Relaxed structures from a DFT study of these cases:
- a single Mo adatom on bare β-Mo2N(001)
- a 2-atom Mo cluster on bare β-Mo2N(001)
- a 3-atom Mo cluster on bare β-Mo2N(001)
- a 4-atom Mo cluster on bare β-Mo2N(001)
- a 5-atom Mo cluster on bare β-Mo2N(001)
- a 6-atom Mo cluster on bare β-Mo2N(001)

They can include metastable forms and reference structures, such as a clean host or a free molecule. Learned potentials proposed many of the starting structures, and made any amorphous part.

A slab (Mo66N32), relaxed in RPBE with the first 48 atoms held:
98
Lattice="12.0144 0 0 0 12.0144 0 0 0 24.9" pbc="T T F"
Mo 3.004 0 2
Mo 9.011 0 2
Mo 0 3.004 2
Mo 6.007 3.004 2
Mo 3.004 6.007 2
Mo 9.011 6.007 2
Mo 0 9.011 2
Mo 6.007 9.011 2
N 4.505 1.502 2.11
N 10.513 1.502 2.11
N 1.502 4.505 2.11
N 7.509 4.505 2.11
N 4.505 7.509 2.11
N 10.513 7.509 2.11
N 1.502 10.513 2.11
N 7.509 10.513 2.11
Mo 0 0 2.221
Mo 6.007 0 2.221
Mo 3.004 3.004 2.221
Mo 9.011 3.004 2.221
Mo 0 6.007 2.221
Mo 6.007 6.007 2.221
Mo 3.004 9.011 2.221
Mo 9.011 9.011 2.221
Mo 1.502 1.502 3.975
Mo 7.509 1.502 3.975
Mo 4.505 4.505 3.975
Mo 10.513 4.505 3.975
Mo 1.502 7.509 3.975
Mo 7.509 7.509 3.975
Mo 4.505 10.513 3.975
Mo 10.513 10.513 3.975
N 3.004 0 4.085
N 9.011 0 4.085
N 0 3.004 4.085
N 6.007 3.004 4.085
N 3.004 6.007 4.085
N 9.011 6.007 4.085
N 0 9.011 4.085
N 6.007 9.011 4.085
Mo 4.505 1.502 4.196
Mo 10.513 1.502 4.196
Mo 1.502 4.505 4.196
Mo 7.509 4.505 4.196
Mo 4.505 7.509 4.196
Mo 10.513 7.509 4.196
Mo 1.502 10.513 4.196
Mo 7.509 10.513 4.196
N 1.503 1.503 6.111
N 7.498 1.5 6.127
N 4.518 4.498 6.131
N 10.513 4.508 6.123
N 1.523 7.517 6.149
N 7.518 7.512 6.13
N 4.499 10.511 6.133
N 10.505 10.518 6.085
Mo 11.956 0.032 6.164
Mo 3.013 2.998 6.248
Mo 9.005 3.003 6.24
Mo 12.011 6.031 6.228
Mo 3.046 0.041 6.329
Mo 12.011 3.001 6.344
Mo 6.027 5.997 6.259
Mo 8.994 5.982 6.332
Mo 2.982 9.049 6.251
Mo 9.029 9.036 6.254
Mo 12.008 8.991 6.313
Mo 5.986 12.008 6.257
Mo 8.993 0.007 6.351
Mo 6.011 2.997 6.359
Mo 3.016 5.992 6.357
Mo 6.026 9.015 6.357
Mo 1.543 1.509 8.118
Mo 4.502 1.493 8.065
Mo 7.538 1.494 8.135
Mo 10.511 1.512 8.055
Mo 1.527 4.506 8.055
Mo 4.5 4.513 8.137
Mo 7.532 4.503 8.059
Mo 10.503 4.474 8.13
Mo 4.548 7.455 8.074
Mo 7.493 7.484 8.139
Mo 7.51 10.501 8.08
Mo 1.39 7.449 8.224
Mo 10.557 7.536 8.156
Mo 1.429 10.524 8.206
Mo 10.629 10.471 8.178
Mo 4.561 10.568 8.159
N 12.004 0.087 8.383
N 12.002 5.888 8.446
N 3.185 8.918 8.391
N 8.964 9.02 8.434
N 6.041 0.039 8.502
N 3.025 3 8.481
N 9.004 2.999 8.486
N 6.051 5.95 8.509
Mo 11.743 8.943 10.037
Mo 2.017 9.189 10.142

A slab (Mo67N32), relaxed in PBEsol with the first 48 atoms held:
99
Lattice="12.0144 0 0 0 12.0144 0 0 0 24.9" pbc="T T F"
Mo 3.004 0 2
Mo 9.011 0 2
Mo 0 3.004 2
Mo 6.007 3.004 2
Mo 3.004 6.007 2
Mo 9.011 6.007 2
Mo 0 9.011 2
Mo 6.007 9.011 2
N 4.505 1.502 2.11
N 10.513 1.502 2.11
N 1.502 4.505 2.11
N 7.509 4.505 2.11
N 4.505 7.509 2.11
N 10.513 7.509 2.11
N 1.502 10.513 2.11
N 7.509 10.513 2.11
Mo 0 0 2.221
Mo 6.007 0 2.221
Mo 3.004 3.004 2.221
Mo 9.011 3.004 2.221
Mo 0 6.007 2.221
Mo 6.007 6.007 2.221
Mo 3.004 9.011 2.221
Mo 9.011 9.011 2.221
Mo 1.502 1.502 3.975
Mo 7.509 1.502 3.975
Mo 4.505 4.505 3.975
Mo 10.513 4.505 3.975
Mo 1.502 7.509 3.975
Mo 7.509 7.509 3.975
Mo 4.505 10.513 3.975
Mo 10.513 10.513 3.975
N 3.004 0 4.085
N 9.011 0 4.085
N 0 3.004 4.085
N 6.007 3.004 4.085
N 3.004 6.007 4.085
N 9.011 6.007 4.085
N 0 9.011 4.085
N 6.007 9.011 4.085
Mo 4.505 1.502 4.196
Mo 10.513 1.502 4.196
Mo 1.502 4.505 4.196
Mo 7.509 4.505 4.196
Mo 4.505 7.509 4.196
Mo 10.513 7.509 4.196
Mo 1.502 10.513 4.196
Mo 7.509 10.513 4.196
Mo 11.948 0.067 6.047
N 1.505 1.512 6.048
Mo 3.016 8.998 6.024
N 10.502 10.509 6.048
N 7.503 1.506 6.055
Mo 8.996 3.018 6.142
N 4.511 4.5 6.054
N 10.509 4.511 6.055
Mo 6.042 5.973 6.143
N 1.499 7.504 6.064
N 7.515 7.504 6.054
N 4.51 10.515 6.064
Mo 3.102 0.094 6.225
Mo 2.996 3.002 6.175
Mo 0.01 6.008 6.165
Mo 11.92 8.913 6.225
Mo 9.013 9.018 6.175
Mo 6.006 12.005 6.165
Mo 8.999 0 6.263
Mo 0 3.015 6.263
Mo 6.022 3.016 6.268
Mo 3.002 5.994 6.263
Mo 8.998 5.992 6.268
Mo 6.02 9.012 6.263
Mo 10.487 1.527 7.924
Mo 7.524 4.49 7.948
Mo 4.568 7.446 7.932
Mo 4.466 1.458 8.024
Mo 7.536 1.505 8.025
Mo 1.51 4.489 7.967
Mo 4.513 4.531 8.021
Mo 10.509 4.479 8.025
Mo 7.484 7.501 8.021
Mo 10.557 7.549 8.024
N 3.132 8.882 8.039
Mo 7.526 10.505 7.966
Mo 1.409 10.606 7.965
N 11.921 0.094 8.132
Mo 1.572 1.499 8.054
Mo 1.347 7.488 8.114
Mo 10.515 10.442 8.054
Mo 4.527 10.667 8.114
N 6.092 0.038 8.315
N 3.024 3.047 8.318
N 8.997 3.017 8.33
N 6.067 5.947 8.333
N 11.977 5.923 8.315
N 8.968 8.991 8.318
Mo 0.449 9.24 9.756
Mo 2.775 11.566 9.756
Mo 2.804 9.21 9.975

A slab (Mo67N32), relaxed in PBEsol with the first 48 atoms held:
99
Lattice="12.0144 0 0 0 12.0144 0 0 0 24.9" pbc="T T F"
Mo 3.004 0 2
Mo 9.011 0 2
Mo 0 3.004 2
Mo 6.007 3.004 2
Mo 3.004 6.007 2
Mo 9.011 6.007 2
Mo 0 9.011 2
Mo 6.007 9.011 2
N 4.505 1.502 2.11
N 10.513 1.502 2.11
N 1.502 4.505 2.11
N 7.509 4.505 2.11
N 4.505 7.509 2.11
N 10.513 7.509 2.11
N 1.502 10.513 2.11
N 7.509 10.513 2.11
Mo 0 0 2.221
Mo 6.007 0 2.221
Mo 3.004 3.004 2.221
Mo 9.011 3.004 2.221
Mo 0 6.007 2.221
Mo 6.007 6.007 2.221
Mo 3.004 9.011 2.221
Mo 9.011 9.011 2.221
Mo 1.502 1.502 3.975
Mo 7.509 1.502 3.975
Mo 4.505 4.505 3.975
Mo 10.513 4.505 3.975
Mo 1.502 7.509 3.975
Mo 7.509 7.509 3.975
Mo 4.505 10.513 3.975
Mo 10.513 10.513 3.975
N 3.004 0 4.085
N 9.011 0 4.085
N 0 3.004 4.085
N 6.007 3.004 4.085
N 3.004 6.007 4.085
N 9.011 6.007 4.085
N 0 9.011 4.085
N 6.007 9.011 4.085
Mo 4.505 1.502 4.196
Mo 10.513 1.502 4.196
Mo 1.502 4.505 4.196
Mo 7.509 4.505 4.196
Mo 4.505 7.509 4.196
Mo 10.513 7.509 4.196
Mo 1.502 10.513 4.196
Mo 7.509 10.513 4.196
N 4.499 4.508 6.049
N 10.515 10.506 6.049
Mo 6.028 0.021 6.107
Mo 11.983 0.04 6.116
N 1.494 1.507 6.055
N 7.519 1.512 6.052
Mo 9.012 3.005 6.136
N 10.513 4.506 6.053
Mo 6.047 5.976 6.116
N 1.492 7.499 6.054
N 7.514 7.501 6.055
Mo 2.999 9.006 6.053
N 4.514 10.521 6.064
Mo 3.008 0.025 6.249
Mo 2.974 3.004 6.161
Mo 2.936 5.945 6.239
Mo 12.01 6.002 6.166
Mo 11.953 8.943 6.239
Mo 6.032 9.015 6.248
Mo 9.011 8.981 6.161
Mo 9.037 0.016 6.257
Mo 6.023 3.029 6.257
Mo 11.997 3.002 6.265
Mo 9.009 5.99 6.265
Mo 10.493 1.496 7.947
Mo 7.503 4.486 7.947
Mo 4.466 1.526 8.005
Mo 7.552 1.545 8.018
Mo 1.498 4.507 7.957
Mo 4.493 4.493 8.019
Mo 10.49 4.483 8.023
Mo 4.556 7.522 8.042
Mo 10.514 7.506 7.957
Mo 7.533 10.473 8.004
Mo 10.5 10.501 8.019
Mo 1.514 10.564 8.042
Mo 1.532 1.443 8.052
Mo 1.381 7.388 8.059
Mo 7.451 7.54 8.051
N 2.854 8.862 8.059
Mo 4.716 10.722 8.094
N 11.929 0.034 8.257
N 6.131 0.124 8.261
N 2.969 3.043 8.305
N 9.021 3.014 8.327
N 6.041 5.923 8.257
N 9.05 8.976 8.305
N 11.936 5.929 8.367
Mo 5.642 8.998 9.666
Mo 2.992 11.652 9.664
Mo 3.251 9.259 9.952

A slab (Mo67N32), relaxed in PBEsol with the first 48 atoms held:
99
Lattice="12.0144 0 0 0 12.0144 0 0 0 24.9" pbc="T T F"
Mo 3.004 0 2
Mo 9.011 0 2
Mo 0 3.004 2
Mo 6.007 3.004 2
Mo 3.004 6.007 2
Mo 9.011 6.007 2
Mo 0 9.011 2
Mo 6.007 9.011 2
N 4.505 1.502 2.11
N 10.513 1.502 2.11
N 1.502 4.505 2.11
N 7.509 4.505 2.11
N 4.505 7.509 2.11
N 10.513 7.509 2.11
N 1.502 10.513 2.11
N 7.509 10.513 2.11
Mo 0 0 2.221
Mo 6.007 0 2.221
Mo 3.004 3.004 2.221
Mo 9.011 3.004 2.221
Mo 0 6.007 2.221
Mo 6.007 6.007 2.221
Mo 3.004 9.011 2.221
Mo 9.011 9.011 2.221
Mo 1.502 1.502 3.975
Mo 7.509 1.502 3.975
Mo 4.505 4.505 3.975
Mo 10.513 4.505 3.975
Mo 1.502 7.509 3.975
Mo 7.509 7.509 3.975
Mo 4.505 10.513 3.975
Mo 10.513 10.513 3.975
N 3.004 0 4.085
N 9.011 0 4.085
N 0 3.004 4.085
N 6.007 3.004 4.085
N 3.004 6.007 4.085
N 9.011 6.007 4.085
N 0 9.011 4.085
N 6.007 9.011 4.085
Mo 4.505 1.502 4.196
Mo 10.513 1.502 4.196
Mo 1.502 4.505 4.196
Mo 7.509 4.505 4.196
Mo 4.505 7.509 4.196
Mo 10.513 7.509 4.196
Mo 1.502 10.513 4.196
Mo 7.509 10.513 4.196
N 1.504 1.51 6.05
N 10.517 4.503 6.048
N 10.517 10.502 6.029
Mo 0.01 0.007 6.091
Mo 5.947 0.057 6.076
N 7.51 1.504 6.058
N 4.497 4.503 6.055
Mo 0.015 6.001 6.135
Mo 6.01 6.005 6.131
N 1.509 7.503 6.066
N 7.514 7.505 6.053
N 4.503 10.513 6.06
Mo 9.073 0.033 6.239
Mo 2.988 3.019 6.158
Mo 8.996 3.001 6.165
Mo 9.004 5.969 6.247
Mo 3.002 9.018 6.18
Mo 9.04 8.997 6.154
Mo 3.008 0.005 6.264
Mo 0.007 3.013 6.267
Mo 6.012 3.013 6.265
Mo 2.996 6.006 6.279
Mo 5.981 8.955 6.258
Mo 12.008 8.99 6.263
Mo 4.489 1.518 7.937
Mo 1.495 4.517 7.949
Mo 7.49 4.471 7.941
Mo 7.419 10.553 7.929
Mo 1.557 1.533 8.022
Mo 7.575 1.464 8.043
Mo 10.481 1.469 7.979
Mo 4.507 4.487 8.024
Mo 10.537 4.492 8.018
Mo 1.468 7.519 8.046
Mo 4.532 7.532 7.971
Mo 10.437 7.545 8.024
Mo 1.527 10.508 7.96
Mo 4.508 10.462 8.043
Mo 7.509 7.452 8.082
Mo 10.656 10.588 8.097
N 0.079 0.065 8.221
N 5.933 0.067 8.207
N 3.001 3.041 8.337
N 9.015 3.025 8.32
N 5.998 5.982 8.277
N 12.003 6.004 8.291
N 2.993 8.99 8.33
N 8.911 7.969 9.468
Mo 8.96 11.1 9.876
Mo 7.498 9.239 10.03
Mo 10.313 9.131 10.142

A slab (Mo67N32, net moment 0.1 μB), relaxed in r2SCAN+rVV10 with the first 48 atoms held:
99
Lattice="12.0144 0 0 0 12.0144 0 0 0 24.9" pbc="T T F"
Mo 3.004 0 2
Mo 9.011 0 2
Mo 0 3.004 2
Mo 6.007 3.004 2
Mo 3.004 6.007 2
Mo 9.011 6.007 2
Mo 0 9.011 2
Mo 6.007 9.011 2
N 4.505 1.502 2.11
N 10.513 1.502 2.11
N 1.502 4.505 2.11
N 7.509 4.505 2.11
N 4.505 7.509 2.11
N 10.513 7.509 2.11
N 1.502 10.513 2.11
N 7.509 10.513 2.11
Mo 0 0 2.221
Mo 6.007 0 2.221
Mo 3.004 3.004 2.221
Mo 9.011 3.004 2.221
Mo 0 6.007 2.221
Mo 6.007 6.007 2.221
Mo 3.004 9.011 2.221
Mo 9.011 9.011 2.221
Mo 1.502 1.502 3.975
Mo 7.509 1.502 3.975
Mo 4.505 4.505 3.975
Mo 10.513 4.505 3.975
Mo 1.502 7.509 3.975
Mo 7.509 7.509 3.975
Mo 4.505 10.513 3.975
Mo 10.513 10.513 3.975
N 3.004 0 4.085
N 9.011 0 4.085
N 0 3.004 4.085
N 6.007 3.004 4.085
N 3.004 6.007 4.085
N 9.011 6.007 4.085
N 0 9.011 4.085
N 6.007 9.011 4.085
Mo 4.505 1.502 4.196
Mo 10.513 1.502 4.196
Mo 1.502 4.505 4.196
Mo 7.509 4.505 4.196
Mo 4.505 7.509 4.196
Mo 10.513 7.509 4.196
Mo 1.502 10.513 4.196
Mo 7.509 10.513 4.196
Mo 11.956 0.059 6.021
Mo 3.024 8.989 5.988
N 1.5 1.508 6.067
N 7.5 1.502 6.072
N 4.506 4.495 6.07
N 10.51 4.512 6.072
N 1.503 7.506 6.082
N 7.517 7.505 6.07
N 4.506 10.51 6.084
N 10.505 10.511 6.066
Mo 2.991 2.996 6.201
Mo 8.996 3.019 6.163
Mo 0.011 6.011 6.184
Mo 6.043 5.972 6.153
Mo 9.016 9.024 6.2
Mo 6.003 12.004 6.183
Mo 3.108 0.102 6.254
Mo 0.004 3.018 6.294
Mo 6.027 3.022 6.301
Mo 3.004 5.997 6.297
Mo 8.992 5.987 6.3
Mo 11.912 8.905 6.252
Mo 6.017 9.01 6.297
Mo 8.995 12.009 6.293
Mo 10.494 1.52 7.937
Mo 4.552 7.463 7.948
Mo 4.471 1.469 8.045
Mo 1.508 4.49 7.989
Mo 7.522 4.492 7.972
Mo 10.549 7.545 8.05
N 3.109 8.903 8.032
Mo 7.525 10.506 7.989
Mo 1.422 10.586 7.999
N 11.928 0.086 8.104
Mo 1.596 1.511 8.089
Mo 7.543 1.505 8.055
Mo 4.513 4.542 8.051
Mo 10.509 4.472 8.055
Mo 1.328 7.499 8.146
Mo 7.475 7.502 8.051
Mo 10.505 10.419 8.089
Mo 4.515 10.688 8.148
N 6.096 0.044 8.36
N 8.996 3.018 8.377
N 3.035 3.061 8.374
N 11.971 5.917 8.362
N 6.063 5.953 8.372
N 8.955 8.981 8.373
Mo 0.486 9.259 9.842
Mo 2.751 11.524 9.841
Mo 2.834 9.182 10.017

A slab (Mo67N32), relaxed in RPBE with the first 48 atoms held:
99
Lattice="12.0144 0 0 0 12.0144 0 0 0 24.9" pbc="T T F"
Mo 3.004 0 2
Mo 9.011 0 2
Mo 0 3.004 2
Mo 6.007 3.004 2
Mo 3.004 6.007 2
Mo 9.011 6.007 2
Mo 0 9.011 2
Mo 6.007 9.011 2
N 4.505 1.502 2.11
N 10.513 1.502 2.11
N 1.502 4.505 2.11
N 7.509 4.505 2.11
N 4.505 7.509 2.11
N 10.513 7.509 2.11
N 1.502 10.513 2.11
N 7.509 10.513 2.11
Mo 0 0 2.221
Mo 6.007 0 2.221
Mo 3.004 3.004 2.221
Mo 9.011 3.004 2.221
Mo 0 6.007 2.221
Mo 6.007 6.007 2.221
Mo 3.004 9.011 2.221
Mo 9.011 9.011 2.221
Mo 1.502 1.502 3.975
Mo 7.509 1.502 3.975
Mo 4.505 4.505 3.975
Mo 10.513 4.505 3.975
Mo 1.502 7.509 3.975
Mo 7.509 7.509 3.975
Mo 4.505 10.513 3.975
Mo 10.513 10.513 3.975
N 3.004 0 4.085
N 9.011 0 4.085
N 0 3.004 4.085
N 6.007 3.004 4.085
N 3.004 6.007 4.085
N 9.011 6.007 4.085
N 0 9.011 4.085
N 6.007 9.011 4.085
Mo 4.505 1.502 4.196
Mo 10.513 1.502 4.196
Mo 1.502 4.505 4.196
Mo 7.509 4.505 4.196
Mo 4.505 7.509 4.196
Mo 10.513 7.509 4.196
Mo 1.502 10.513 4.196
Mo 7.509 10.513 4.196
Mo 3.028 8.987 6.038
N 1.503 1.511 6.119
N 7.501 1.504 6.124
N 4.506 4.503 6.122
N 10.51 4.514 6.124
N 1.503 7.508 6.13
N 7.511 7.509 6.122
N 4.507 10.512 6.13
N 10.503 10.511 6.118
Mo 11.969 0.046 6.173
Mo 8.997 3.017 6.231
Mo 6.027 5.987 6.232
Mo 8.997 0 6.348
Mo 3.09 0.083 6.299
Mo 0 3.017 6.349
Mo 2.991 3.003 6.268
Mo 0.009 6.017 6.262
Mo 11.932 8.924 6.298
Mo 9.012 9.024 6.268
Mo 5.998 12.005 6.262
Mo 6.018 3.021 6.35
Mo 2.998 6 6.353
Mo 8.994 5.997 6.35
Mo 6.015 9.017 6.353
Mo 10.483 1.531 8.043
Mo 4.539 7.475 8.045
Mo 4.457 1.469 8.133
Mo 7.531 1.515 8.13
Mo 1.506 4.49 8.086
Mo 4.514 4.537 8.127
Mo 7.516 4.499 8.063
Mo 10.499 4.483 8.13
Mo 7.477 7.501 8.127
Mo 10.545 7.556 8.133
N 3.075 8.939 8.112
Mo 1.465 10.55 8.129
Mo 7.525 10.508 8.086
Mo 1.566 1.47 8.162
Mo 1.333 7.503 8.233
Mo 10.545 10.449 8.161
Mo 4.511 10.682 8.233
N 11.924 0.091 8.311
N 6.091 0.05 8.474
N 3.018 3.046 8.47
N 8.987 3.028 8.499
N 11.964 5.924 8.474
N 6.048 5.967 8.489
N 8.969 8.997 8.47
Mo 0.519 9.241 10.034
Mo 2.774 11.495 10.035
Mo 2.873 9.141 10.152

A slab (Mo68N32), relaxed in PBEsol with the first 48 atoms held:
100
Lattice="12.0144 0 0 0 12.0144 0 0 0 24.9" pbc="T T F"
Mo 3.004 0 2
Mo 9.011 0 2
Mo 0 3.004 2
Mo 6.007 3.004 2
Mo 3.004 6.007 2
Mo 9.011 6.007 2
Mo 0 9.011 2
Mo 6.007 9.011 2
N 4.505 1.502 2.11
N 10.513 1.502 2.11
N 1.502 4.505 2.11
N 7.509 4.505 2.11
N 4.505 7.509 2.11
N 10.513 7.509 2.11
N 1.502 10.513 2.11
N 7.509 10.513 2.11
Mo 0 0 2.221
Mo 6.007 0 2.221
Mo 3.004 3.004 2.221
Mo 9.011 3.004 2.221
Mo 0 6.007 2.221
Mo 6.007 6.007 2.221
Mo 3.004 9.011 2.221
Mo 9.011 9.011 2.221
Mo 1.502 1.502 3.975
Mo 7.509 1.502 3.975
Mo 4.505 4.505 3.975
Mo 10.513 4.505 3.975
Mo 1.502 7.509 3.975
Mo 7.509 7.509 3.975
Mo 4.505 10.513 3.975
Mo 10.513 10.513 3.975
N 3.004 0 4.085
N 9.011 0 4.085
N 0 3.004 4.085
N 6.007 3.004 4.085
N 3.004 6.007 4.085
N 9.011 6.007 4.085
N 0 9.011 4.085
N 6.007 9.011 4.085
Mo 4.505 1.502 4.196
Mo 10.513 1.502 4.196
Mo 1.502 4.505 4.196
Mo 7.509 4.505 4.196
Mo 4.505 7.509 4.196
Mo 10.513 7.509 4.196
Mo 1.502 10.513 4.196
Mo 7.509 10.513 4.196
Mo 11.974 6.047 5.92
N 1.5 1.496 6.059
N 7.518 1.493 6.056
Mo 3.068 2.939 6.106
N 4.511 4.506 6.059
N 10.509 4.503 6.07
N 1.504 7.512 6.069
N 7.507 7.511 6.05
Mo 8.986 9.035 6.142
N 4.514 10.503 6.056
N 10.511 10.514 6.05
Mo 6.032 11.99 6.146
Mo 0.012 0.002 6.167
Mo 11.922 2.917 6.238
Mo 9.011 3.006 6.168
Mo 6.004 5.996 6.168
Mo 3.088 6.098 6.236
Mo 3.002 9.009 6.169
Mo 6.014 2.991 6.261
Mo 8.983 5.976 6.259
Mo 0.031 9.037 6.259
Mo 6.03 9.016 6.273
Mo 3.017 12.007 6.261
Mo 9.007 11.992 6.273
Mo 4.548 1.46 7.942
Mo 1.472 4.538 7.9
N 11.963 6.059 7.936
Mo 10.483 7.541 7.939
Mo 7.495 1.489 8.027
Mo 10.574 1.537 8.031
Mo 7.488 4.5 7.965
Mo 4.469 7.447 8.03
Mo 7.554 7.487 8.023
Mo 1.507 10.533 7.964
Mo 4.519 10.527 8.028
Mo 7.518 10.504 7.958
Mo 10.535 10.466 8.023
Mo 1.479 1.546 8.069
Mo 10.454 4.373 8.11
Mo 4.459 4.534 8.069
Mo 1.635 7.568 8.109
N 3.122 2.886 8.204
N 8.939 2.957 8.331
N 6.042 6.009 8.305
N 8.987 9.034 8.318
N 3.052 9.082 8.333
N -0.001 11.978 8.303
N 6.048 11.974 8.33
Mo 0.363 3.446 9.835
Mo 2.529 5.618 9.844
Mo 0.054 5.962 9.991
Mo 1.174 4.753 11.677

A slab (Mo68N32), relaxed in PBEsol with the first 48 atoms held:
100
Lattice="12.0144 0 0 0 12.0144 0 0 0 24.9" pbc="T T F"
Mo 3.004 0 2
Mo 9.011 0 2
Mo 0 3.004 2
Mo 6.007 3.004 2
Mo 3.004 6.007 2
Mo 9.011 6.007 2
Mo 0 9.011 2
Mo 6.007 9.011 2
N 4.505 1.502 2.11
N 10.513 1.502 2.11
N 1.502 4.505 2.11
N 7.509 4.505 2.11
N 4.505 7.509 2.11
N 10.513 7.509 2.11
N 1.502 10.513 2.11
N 7.509 10.513 2.11
Mo 0 0 2.221
Mo 6.007 0 2.221
Mo 3.004 3.004 2.221
Mo 9.011 3.004 2.221
Mo 0 6.007 2.221
Mo 6.007 6.007 2.221
Mo 3.004 9.011 2.221
Mo 9.011 9.011 2.221
Mo 1.502 1.502 3.975
Mo 7.509 1.502 3.975
Mo 4.505 4.505 3.975
Mo 10.513 4.505 3.975
Mo 1.502 7.509 3.975
Mo 7.509 7.509 3.975
Mo 4.505 10.513 3.975
Mo 10.513 10.513 3.975
N 3.004 0 4.085
N 9.011 0 4.085
N 0 3.004 4.085
N 6.007 3.004 4.085
N 3.004 6.007 4.085
N 9.011 6.007 4.085
N 0 9.011 4.085
N 6.007 9.011 4.085
Mo 4.505 1.502 4.196
Mo 10.513 1.502 4.196
Mo 1.502 4.505 4.196
Mo 7.509 4.505 4.196
Mo 4.505 7.509 4.196
Mo 10.513 7.509 4.196
Mo 1.502 10.513 4.196
Mo 7.509 10.513 4.196
Mo 3.042 2.965 6.04
Mo 11.976 6.046 6.04
N 1.502 1.496 6.051
N 7.516 1.497 6.056
N 4.511 4.505 6.051
N 10.507 4.506 6.051
N 1.501 7.515 6.051
N 7.502 7.514 6.055
Mo 8.991 9.031 6.145
N 4.511 10.505 6.056
N 10.508 10.52 6.056
Mo 6.027 11.995 6.145
Mo 11.918 2.907 6.231
Mo 9.009 3.019 6.164
Mo 6.008 5.992 6.165
Mo 3.1 6.103 6.23
Mo 2.988 9.012 6.164
Mo 0.015 12.013 6.164
Mo 6.013 2.998 6.261
Mo 9.006 6.014 6.261
Mo 6.031 9.034 6.273
Mo 12.009 9.017 6.261
Mo 3.01 12.009 6.261
Mo 8.988 11.992 6.273
Mo 4.521 1.487 7.947
Mo 1.503 4.507 7.862
Mo 10.498 7.524 7.947
Mo 7.467 1.508 8.025
Mo 10.524 1.513 7.996
Mo 7.509 4.506 7.958
Mo 4.494 7.497 7.994
Mo 7.551 7.504 8.025
Mo 1.502 10.512 7.958
Mo 7.509 10.513 7.958
Mo 10.519 10.471 8.025
Mo 4.5 10.554 8.025
Mo 1.404 1.475 8.08
N 3.064 2.945 8.141
Mo 10.486 4.407 8.08
Mo 4.53 4.604 8.08
N 11.956 6.067 8.141
Mo 1.6 7.533 8.08
N 8.945 2.972 8.32
N 6.072 6.04 8.321
N 8.991 9.031 8.322
N 3.036 9.076 8.321
N 11.982 11.948 8.32
N 6.028 11.994 8.322
Mo 0.171 3.174 9.776
Mo 2.829 5.832 9.784
Mo 2.523 3.481 10.079
Mo 0.477 5.527 10.079

A slab (Mo68N32), relaxed in PBEsol with the first 48 atoms held:
100
Lattice="12.0144 0 0 0 12.0144 0 0 0 24.9" pbc="T T F"
Mo 3.004 0 2
Mo 9.011 0 2
Mo 0 3.004 2
Mo 6.007 3.004 2
Mo 3.004 6.007 2
Mo 9.011 6.007 2
Mo 0 9.011 2
Mo 6.007 9.011 2
N 4.505 1.502 2.11
N 10.513 1.502 2.11
N 1.502 4.505 2.11
N 7.509 4.505 2.11
N 4.505 7.509 2.11
N 10.513 7.509 2.11
N 1.502 10.513 2.11
N 7.509 10.513 2.11
Mo 0 0 2.221
Mo 6.007 0 2.221
Mo 3.004 3.004 2.221
Mo 9.011 3.004 2.221
Mo 0 6.007 2.221
Mo 6.007 6.007 2.221
Mo 3.004 9.011 2.221
Mo 9.011 9.011 2.221
Mo 1.502 1.502 3.975
Mo 7.509 1.502 3.975
Mo 4.505 4.505 3.975
Mo 10.513 4.505 3.975
Mo 1.502 7.509 3.975
Mo 7.509 7.509 3.975
Mo 4.505 10.513 3.975
Mo 10.513 10.513 3.975
N 3.004 0 4.085
N 9.011 0 4.085
N 0 3.004 4.085
N 6.007 3.004 4.085
N 3.004 6.007 4.085
N 9.011 6.007 4.085
N 0 9.011 4.085
N 6.007 9.011 4.085
Mo 4.505 1.502 4.196
Mo 10.513 1.502 4.196
Mo 1.502 4.505 4.196
Mo 7.509 4.505 4.196
Mo 4.505 7.509 4.196
Mo 10.513 7.509 4.196
Mo 1.502 10.513 4.196
Mo 7.509 10.513 4.196
Mo 5.969 6.045 5.903
N 1.5 7.509 6.049
N 4.506 10.514 6.048
N 1.512 1.492 6.056
N 7.507 1.494 6.062
Mo 9.068 2.945 6.108
N 4.502 4.503 6.073
N 10.52 4.506 6.062
N 7.511 7.511 6.071
Mo 2.987 9.027 6.133
N 10.521 10.502 6.056
Mo 0.029 11.986 6.141
Mo 6.024 -0.001 6.169
Mo 5.913 2.915 6.24
Mo 3.003 3.006 6.169
Mo -0.001 5.992 6.172
Mo 9.096 6.098 6.237
Mo 9.01 9.009 6.17
Mo 0.009 2.993 6.263
Mo 2.976 5.976 6.262
Mo 0.025 9.016 6.275
Mo 6.037 9.036 6.263
Mo 2.999 11.989 6.276
Mo 9.022 12.005 6.263
Mo 10.557 1.459 7.935
Mo 7.469 4.547 7.899
N 5.96 6.053 7.923
Mo 4.482 7.536 7.929
Mo 1.488 1.488 8.025
Mo 4.57 1.536 8.024
Mo 1.478 4.497 7.96
Mo 10.476 7.446 8.022
Mo 1.543 7.483 8.02
Mo 1.515 10.501 7.951
Mo 4.532 10.469 8.02
Mo 7.518 10.534 7.959
Mo 10.527 10.528 8.026
Mo 7.484 1.544 8.071
Mo 4.437 4.364 8.11
Mo 10.467 4.538 8.071
Mo 7.647 7.579 8.108
N 9.14 2.877 8.205
N 2.93 2.953 8.337
N 0.036 6.007 8.311
N 2.986 9.028 8.308
N 9.063 9.084 8.338
N 0.046 11.969 8.33
N 6.009 11.976 8.307
Mo 6.372 3.446 9.825
Mo 8.532 5.614 9.836
Mo 6.069 5.968 9.995
Mo 7.15 4.768 11.675
